Relaxed crystal structures

OsB2 (P63/mmc), relaxed in HSE06+D3:
{"group": "P6_3/mmc", "cell": {"a": 2.892, "c": 7.224}, "sites": [["Os", "2c", "1/3", "2/3", 0.25], ["B", "4f", "1/3", "2/3", 0.5542]]}

RuAl2 (P63/mmc), relaxed in HSE06+D3:
{"group": "P6_3/mmc", "cell": {"a": 3.494, "c": 8.674}, "sites": [["Ru", "2c", "1/3", "2/3", 0.25], ["Al", "4f", "1/3", "2/3", 0.5905]]}

TiS2 (P63/mmc), relaxed in HSE06+D3:
{"group": "P6_3/mmc", "cell": {"a": 3.285, "c": 11.727}, "sites": [["Ti", "2c", "1/3", "2/3", 0.25], ["S", "4f", "1/3", "2/3", 0.6234]]}

WSe2 (P63/mmc), relaxed in HSE06+D3:
{"group": "P6_3/mmc", "cell": {"a": 3.236, "c": 12.522}, "sites": [["W", "2c", "1/3", "2/3", 0.25], ["Se", "4f", "1/3", "2/3", 0.6168]]}
